Relaxed structures from a DFT study of N on As's site at the As core of the Lomer edge dislocation in GaAs (F-43m)

They can include metastable forms and reference structures, such as a clean host or a free molecule. Learned potentials proposed many of the starting structures, and made any amorphous part.

The defect in the dipole's cell (As279Ga280N), relaxed in r2SCAN:
560
Lattice="19.9079 -20.1493 -2.0116 19.9108 20.1493 1.9971 0 0 16.0337" pbc="T T T"
Ga 19.848 -17.997 -0.007
As 21.979 -16.57 -0.008
As 17.965 -16.478 -0.008
Ga 24.427 -12.286 -0.01
Ga 16.545 -12.157 -0.007
Ga 20.436 -12.249 -0.008
Ga 12.623 -11.991 -0.006
As 26.508 -10.886 -0.011
As 18.524 -10.761 -0.007
As 22.45 -10.813 -0.01
As 10.617 -10.677 -0.005
As 14.634 -10.69 -0.006
Ga 8.637 -6.682 -0.003
Ga 12.597 -6.675 -0.005
Ga 16.497 -6.566 -0.006
Ga 20.364 -6.482 -0.008
Ga 24.379 -6.467 -0.01
Ga 28.47 -6.376 -0.011
Ga 32.58 -6.374 -0.012
As 10.614 -5.362 -0.004
As 6.731 -5.228 -0.003
As 14.503 -5.225 -0.005
As 18.355 -5.039 -0.007
As 22.316 -5.032 -0.008
As 26.359 -4.972 -0.01
As 34.688 -4.965 -0.012
As 30.526 -4.85 -0.011
Ga 9.397 -1.237 -0.004
Ga 11.833 -1.238 -0.004
Ga 5.546 -0.822 0
Ga 15.682 -0.822 -0.007
Ga 1.527 -0.733 0.003
Ga 19.701 -0.743 -0.007
Ga 23.748 -0.697 -0.009
Ga 27.864 -0.602 -0.005
Ga 33.236 -0.585 -0.004
Ga 37.288 -0.633 0.025
As 16.398 -13.6 1.938
As 19.537 -19.395 1.999
Ga 18.282 -15.082 1.992
Ga 22.242 -15.147 1.992
As 20.32 -13.671 1.996
As 24.335 -13.742 1.992
Ga 18.522 -9.371 1.998
Ga 22.452 -9.368 1.995
Ga 26.498 -9.394 1.993
Ga 30.524 -9.401 1.992
Ga 10.621 -9.341 2.001
Ga 14.624 -9.337 1.989
As 8.611 -8.024 2.002
As 12.624 -8.018 1.998
As 16.575 -7.937 1.997
As 20.463 -7.908 1.997
As 24.462 -7.929 1.994
As 28.511 -7.875 1.993
Ga 10.615 -4.031 2.001
Ga 6.846 -3.866 2.001
Ga 14.387 -3.864 1.999
Ga 18.162 -3.627 1.997
Ga 22.133 -3.598 1.996
Ga 26.228 -3.514 1.994
Ga 34.815 -3.506 1.992
Ga 30.531 -3.354 1.993
As 8.791 -2.512 2
As 12.439 -2.513 2
As 5.12 -2.217 2.003
As 16.112 -2.215 1.998
As 20.052 -2.15 1.997
As 24.065 -2.119 1.995
As 36.975 -2.1 1.99
As 28.238 -2.019 1.994
As 32.823 -2.002 1.992
Ga 8.163 1.909 2.002
Ga 13.052 1.909 1.999
Ga 4.008 2.1 2.004
Ga 17.191 2.097 1.997
Ga 21.216 2.146 1.996
Ga 25.176 2.211 1.996
Ga 35.646 2.487 1.99
Ga 28.877 2.697 1.994
Ga 32.51 2.909 1.992
As 10.609 3.106 2
As 6.212 3.465 2.002
As 14.998 3.466 1.998
As 19.112 3.582 1.997
As 23.099 3.634 1.996
As 26.832 3.929 1.994
N 34.23 3.904 1.992
As 30.603 4.31 1.992
Ga 8.597 7.717 2
Ga 12.634 7.719 1.999
Ga 16.711 7.867 1.998
Ga 20.703 7.901 1.996
Ga 24.596 8.009 1.994
Ga 28.509 8.176 1.993
As 10.615 9.243 2
As 14.631 9.267 1.999
As 18.688 9.34 1.998
As 22.609 9.399 1.995
As 26.501 9.474 1.994
Ga 24.642 13.589 1.995
Ga 16.759 13.69 2
Ga 20.767 13.685 1.997
As 18.815 15.136 1.999
As 22.784 15.117 1.996
Ga 34.348 5.085 3.665
As 35.385 0.906 3.946
As 32.595 6.752 3.94
Ga 19.941 -17.994 4.003
As 22.039 -16.566 3.999
As 18.064 -16.508 3.995
Ga 20.432 -12.252 3.999
Ga 24.424 -12.287 3.997
Ga 16.497 -12.202 3.96
Ga 12.67 -12.044 3.964
As 26.506 -10.886 3.997
As 18.494 -10.797 3.979
As 22.446 -10.815 3.998
As 10.648 -10.72 3.98
As 14.635 -10.689 3.99
Ga 8.637 -6.682 4.007
Ga 12.598 -6.678 4.002
Ga 16.496 -6.568 4.001
Ga 20.364 -6.483 4
Ga 24.379 -6.468 3.998
Ga 28.47 -6.376 3.997
Ga 32.58 -6.374 3.996
As 10.616 -5.365 4.004
As 6.731 -5.229 4.006
As 14.503 -5.226 4.003
As 18.354 -5.042 4.001
As 22.316 -5.032 4
As 26.359 -4.973 3.997
As 34.688 -4.965 3.995
As 30.526 -4.85 3.997
Ga 9.398 -1.238 4.005
Ga 11.833 -1.239 4.005
Ga 5.547 -0.823 4.006
Ga 15.682 -0.823 4.002
Ga 1.527 -0.733 4.004
Ga 19.701 -0.744 4.001
Ga 23.748 -0.699 4
Ga 27.864 -0.603 3.992
Ga 33.237 -0.585 3.988
Ga 37.288 -0.633 3.956
As 7.745 0.527 4.007
As 13.484 0.528 4.003
As 3.667 0.693 4.009
As 17.561 0.693 4.001
As 21.6 0.742 4.001
As 25.65 0.816 4.001
As 29.361 1.358 3.982
As 31.862 1.428 3.95
Ga 10.614 4.632 4.003
Ga 6.393 4.908 4.004
Ga 14.833 4.91 4.002
Ga 18.889 5.007 4
Ga 22.858 5.051 3.999
Ga 26.686 5.301 3.995
Ga 30.527 5.6 4
As 8.576 6.211 4.004
As 12.651 6.213 4.003
As 16.798 6.412 4.002
As 20.818 6.476 4
As 24.671 6.628 3.997
As 28.512 6.842 3.997
Ga 14.641 10.758 4.003
Ga 18.686 10.787 4.002
Ga 22.609 10.795 3.999
Ga 26.514 10.819 3.999
As 16.675 12.226 4.003
As 24.562 12.22 3.999
As 12.629 12.277 4.004
As 20.667 12.258 4.001
Ga 22.977 16.529 4.001
Ga 19.001 16.571 4.002
As 21.088 18.007 4.001
As 34.285 3.95 5.888
As 19.55 -19.399 6.005
Ga 18.292 -15.1 6
Ga 22.256 -15.142 6.004
As 20.327 -13.675 6.004
As 24.345 -13.738 6.003
As 16.472 -13.529 5.998
Ga 10.635 -9.367 5.99
Ga 18.51 -9.392 5.989
Ga 22.45 -9.37 6.002
Ga 26.497 -9.395 6.001
Ga 30.524 -9.401 6.001
Ga 14.624 -9.347 6.001
As 8.624 -8.041 6.001
As 12.625 -8.027 6.003
As 16.573 -7.944 6.001
As 20.454 -7.921 5.997
As 24.461 -7.93 6.002
As 28.51 -7.875 6.001
Ga 10.616 -4.033 6.009
Ga 6.848 -3.869 6.012
Ga 14.387 -3.868 6.009
Ga 18.16 -3.63 6.005
Ga 22.13 -3.602 6.005
Ga 26.226 -3.514 5.999
Ga 34.82 -3.498 5.992
Ga 30.525 -3.352 5.999
As 8.792 -2.514 6.009
As 12.44 -2.516 6.009
As 5.122 -2.218 6.012
As 16.111 -2.218 6.007
As 20.049 -2.152 6.006
As 24.06 -2.121 6.005
As 36.966 -2.069 5.972
As 28.231 -2.014 5.999
As 32.819 -1.999 5.989
Ga 8.181 1.91 6.01
Ga 13.052 1.91 6.007
Ga 4.049 2.098 6.012
Ga 17.184 2.098 6.005
Ga 21.199 2.145 6.004
Ga 25.141 2.204 6.003
Ga 35.905 2.213 5.997
Ga 28.815 2.682 5.985
Ga 32.28 2.686 6.007
As 10.616 3.107 6.008
As 6.236 3.467 6.01
As 14.995 3.467 6.007
As 19.103 3.583 6.005
As 23.077 3.636 6.004
As 26.785 3.928 5.998
As 30.54 4.283 5.997
Ga 8.597 7.717 6.008
Ga 12.634 7.719 6.007
Ga 16.712 7.867 6.006
Ga 20.705 7.901 6.004
Ga 24.6 8.007 6.001
Ga 28.514 8.171 6.001
As 10.615 9.243 6.008
As 14.631 9.267 6.007
As 18.69 9.34 6.006
As 22.612 9.398 6.003
As 26.506 9.471 6.002
Ga 24.643 13.589 6.003
Ga 16.759 13.69 6.006
Ga 20.768 13.684 6.005
As 18.816 15.136 6.004
As 22.784 15.116 6.004
Ga 19.947 -18 8.009
As 22.043 -16.566 8.008
As 18.072 -16.508 8.009
Ga 20.438 -12.254 8.009
Ga 24.43 -12.284 8.007
Ga 16.537 -12.155 8.01
Ga 12.64 -11.993 8.012
As 26.51 -10.884 8.006
As 18.523 -10.767 8.01
As 22.451 -10.814 8.007
As 10.624 -10.689 8.012
As 14.638 -10.685 8.011
Ga 8.648 -6.702 8.013
Ga 12.597 -6.688 8.011
Ga 16.495 -6.578 8.01
Ga 20.355 -6.498 8.008
Ga 24.377 -6.469 8.005
Ga 28.468 -6.376 8.005
Ga 32.581 -6.372 8.003
As 10.617 -5.37 8.012
As 6.741 -5.241 8.012
As 14.502 -5.235 8.011
As 18.351 -5.047 8.009
As 22.308 -5.042 8.007
As 26.357 -4.972 8.004
As 34.689 -4.96 7.998
As 30.525 -4.849 8.003
Ga 9.399 -1.238 8.012
Ga 11.834 -1.239 8.012
Ga 5.553 -0.823 8.015
Ga 15.679 -0.824 8.01
Ga 1.537 -0.736 8.015
Ga 19.693 -0.745 8.009
Ga 23.73 -0.7 8.008
Ga 37.315 -0.684 8
Ga 27.826 -0.616 8.006
Ga 33.23 -0.614 8.003
As 7.75 0.528 8.014
As 13.482 0.528 8.011
As 3.676 0.694 8.016
As 17.556 0.693 8.009
As 21.588 0.743 8.008
As 25.626 0.816 8.008
As 35.422 0.831 8.003
As 29.286 1.351 8.001
As 31.772 1.351 8.006
Ga 10.617 4.633 8.012
Ga 6.401 4.91 8.014
Ga 14.833 4.911 8.011
Ga 18.887 5.008 8.009
Ga 22.853 5.053 8.008
Ga 26.683 5.303 8.003
Ga 34.374 5.294 7.953
Ga 30.525 5.576 8.003
As 8.581 6.213 8.013
As 12.652 6.214 8.012
As 16.797 6.413 8.011
As 20.815 6.478 8.009
As 24.668 6.63 8.006
As 28.517 6.837 8.005
As 32.541 6.824 7.998
Ga 14.642 10.759 8.011
Ga 18.687 10.788 8.01
Ga 22.611 10.793 8.008
Ga 26.517 10.816 8.006
As 16.677 12.228 8.01
As 24.566 12.218 8.007
As 12.63 12.277 8.012
As 20.669 12.257 8.008
Ga 22.976 16.531 8.007
Ga 18.99 16.588 7.995
As 21.087 18.012 8.006
As 19.55 -19.399 10.014
Ga 18.291 -15.1 10.018
Ga 22.256 -15.142 10.013
As 20.327 -13.675 10.014
As 24.345 -13.738 10.012
As 16.472 -13.529 10.023
Ga 10.634 -9.367 10.034
Ga 18.511 -9.391 10.03
Ga 22.451 -9.369 10.012
Ga 26.498 -9.394 10.011
Ga 30.525 -9.399 10.01
Ga 14.624 -9.347 10.02
As 8.623 -8.04 10.025
As 12.625 -8.026 10.02
As 16.573 -7.944 10.019
As 20.454 -7.92 10.02
As 24.461 -7.929 10.011
As 28.51 -7.874 10.01
Ga 10.616 -4.034 10.015
Ga 6.849 -3.871 10.013
Ga 14.387 -3.868 10.014
Ga 18.159 -3.631 10.012
Ga 22.127 -3.603 10.01
Ga 26.222 -3.518 10.01
Ga 34.827 -3.511 10.008
Ga 30.525 -3.358 10.009
As 8.793 -2.515 10.015
As 12.44 -2.517 10.015
As 5.125 -2.219 10.017
As 16.11 -2.218 10.013
As 20.047 -2.153 10.012
As 24.056 -2.122 10.01
As 36.985 -2.104 10.007
As 28.225 -2.02 10.01
As 32.825 -2.016 10.009
Ga 8.183 1.91 10.018
Ga 13.051 1.91 10.015
Ga 4.053 2.098 10.02
Ga 17.181 2.098 10.013
Ga 21.193 2.145 10.012
Ga 25.131 2.205 10.012
Ga 35.918 2.216 10.007
Ga 28.794 2.684 10.01
Ga 32.263 2.688 10.009
As 10.617 3.107 10.017
As 6.24 3.467 10.018
As 14.994 3.467 10.015
As 19.099 3.584 10.014
As 23.069 3.636 10.013
As 26.771 3.933 10.011
As 34.282 3.944 10.009
As 30.526 4.281 10.009
Ga 8.6 7.718 10.018
Ga 12.635 7.72 10.017
Ga 16.712 7.868 10.015
Ga 20.703 7.903 10.014
Ga 24.597 8.008 10.013
Ga 28.511 8.168 10.011
As 10.617 9.244 10.017
As 14.631 9.269 10.016
As 18.689 9.342 10.016
As 22.61 9.4 10.014
As 26.504 9.471 10.012
Ga 24.644 13.589 10.01
Ga 16.761 13.694 10.012
Ga 20.766 13.69 10.008
As 18.814 15.147 10.003
As 22.786 15.118 10.011
Ga 19.941 -17.995 12.015
As 22.039 -16.566 12.016
As 18.064 -16.508 12.023
Ga 20.432 -12.252 12.018
Ga 24.424 -12.287 12.017
As 26.506 -10.886 12.016
As 18.495 -10.796 12.04
As 22.446 -10.814 12.016
As 10.648 -10.72 12.044
As 14.635 -10.689 12.031
Ga 8.636 -6.681 12.02
Ga 12.598 -6.677 12.02
Ga 16.495 -6.568 12.02
Ga 20.364 -6.483 12.016
Ga 24.379 -6.467 12.016
Ga 28.469 -6.375 12.015
Ga 32.582 -6.371 12.015
As 10.615 -5.364 12.02
As 6.73 -5.228 12.021
As 14.503 -5.226 12.02
As 18.353 -5.041 12.018
As 22.315 -5.032 12.016
As 26.358 -4.971 12.017
As 34.689 -4.959 12.019
As 30.525 -4.849 12.016
Ga 9.399 -1.24 12.019
Ga 11.834 -1.24 12.019
Ga 5.553 -0.825 12.022
Ga 15.679 -0.824 12.017
Ga 1.537 -0.737 12.025
Ga 19.693 -0.745 12.016
Ga 23.73 -0.701 12.015
Ga 37.315 -0.684 12.015
Ga 27.826 -0.616 12.014
Ga 33.23 -0.614 12.014
As 7.75 0.528 12.022
As 13.482 0.528 12.018
As 3.677 0.693 12.023
As 17.556 0.693 12.017
As 21.588 0.743 12.016
As 25.625 0.815 12.016
As 35.422 0.831 12.01
As 29.286 1.351 12.019
As 31.772 1.351 12.012
Ga 10.617 4.633 12.021
Ga 6.401 4.909 12.023
Ga 14.833 4.91 12.02
Ga 18.887 5.008 12.018
Ga 22.853 5.053 12.018
Ga 26.683 5.302 12.019
Ga 30.525 5.576 12.016
As 8.581 6.213 12.022
As 12.652 6.214 12.021
As 16.797 6.413 12.019
As 20.815 6.478 12.018
As 24.668 6.629 12.017
As 28.517 6.837 12.016
As 32.541 6.824 12.019
Ga 14.643 10.762 12.02
Ga 18.686 10.792 12.019
Ga 22.607 10.8 12.017
Ga 26.515 10.817 12.016
As 16.676 12.234 12.02
As 24.564 12.221 12.016
As 12.63 12.28 12.021
As 20.664 12.267 12.018
Ga 22.98 16.53 12.017
Ga 19.006 16.566 12.018
As 21.091 18.007 12.017
Ga 16.497 -12.201 12.061
Ga 12.67 -12.044 12.059
Ga 34.374 5.295 12.064
As 19.537 -19.394 14.02
Ga 18.281 -15.082 14.026
Ga 22.242 -15.147 14.025
As 20.32 -13.671 14.021
As 24.335 -13.742 14.022
Ga 18.522 -9.371 14.022
Ga 22.452 -9.367 14.02
Ga 26.498 -9.394 14.019
Ga 30.524 -9.401 14.018
Ga 10.621 -9.34 14.023
Ga 14.624 -9.337 14.032
As 8.611 -8.024 14.024
As 12.624 -8.018 14.025
As 16.575 -7.937 14.024
As 20.464 -7.908 14.02
As 24.463 -7.929 14.02
As 28.511 -7.875 14.019
Ga 10.614 -4.03 14.025
Ga 6.846 -3.865 14.026
Ga 14.386 -3.864 14.024
Ga 18.161 -3.627 14.021
Ga 22.131 -3.598 14.021
Ga 26.227 -3.513 14.022
Ga 34.82 -3.498 14.025
Ga 30.525 -3.352 14.02
As 8.791 -2.512 14.025
As 12.439 -2.514 14.025
As 5.119 -2.215 14.028
As 16.111 -2.215 14.022
As 20.05 -2.15 14.021
As 24.062 -2.119 14.02
As 36.966 -2.068 14.043
As 28.231 -2.014 14.022
As 32.818 -1.999 14.029
Ga 8.18 1.909 14.026
Ga 13.052 1.909 14.023
Ga 4.049 2.097 14.028
Ga 17.184 2.097 14.022
Ga 21.199 2.144 14.021
Ga 25.141 2.204 14.022
Ga 35.905 2.213 14.016
Ga 28.815 2.681 14.036
Ga 32.28 2.686 14.01
As 10.615 3.106 14.025
As 6.237 3.466 14.027
As 14.995 3.466 14.023
As 19.103 3.583 14.022
As 23.077 3.635 14.022
As 26.785 3.927 14.023
As 30.54 4.283 14.021
Ga 8.597 7.718 14.027
Ga 12.634 7.719 14.025
Ga 16.712 7.868 14.023
Ga 20.704 7.903 14.022
Ga 24.599 8.008 14.021
Ga 28.513 8.172 14.019
As 10.615 9.243 14.025
As 14.631 9.269 14.024
As 18.689 9.342 14.022
As 22.611 9.4 14.02
As 26.505 9.472 14.02
Ga 24.641 13.59 14.02
Ga 16.76 13.695 14.027
Ga 20.764 13.691 14.027
As 18.812 15.148 14.033
As 22.783 15.119 14.022
As 16.398 -13.6 14.083
As 34.286 3.95 14.129
As 7.744 0.528 16.03
As 13.484 0.528 16.028
As 3.666 0.694 16.032
As 17.561 0.693 16.026
As 21.6 0.743 16.025
As 25.651 0.817 16.025
As 29.362 1.358 16.04
Ga 10.614 4.632 16.03
Ga 6.393 4.908 16.033
Ga 14.833 4.91 16.028
Ga 18.889 5.007 16.027
Ga 22.857 5.051 16.027
Ga 26.686 5.301 16.026
Ga 30.527 5.6 16.018
As 8.576 6.211 16.031
As 12.651 6.213 16.029
As 16.798 6.412 16.027
As 20.818 6.476 16.026
As 24.671 6.629 16.025
As 28.512 6.842 16.023
Ga 14.642 10.759 16.028
Ga 18.685 10.788 16.028
Ga 22.609 10.795 16.025
Ga 26.514 10.819 16.023
As 16.676 12.228 16.028
As 24.562 12.22 16.024
As 12.629 12.277 16.029
As 20.667 12.258 16.026
Ga 22.975 16.532 16.028
Ga 18.989 16.588 16.042
As 21.086 18.012 16.029
As 35.385 0.906 16.068
As 31.863 1.428 16.067
As 32.595 6.752 16.077
Ga 34.348 5.084 16.352
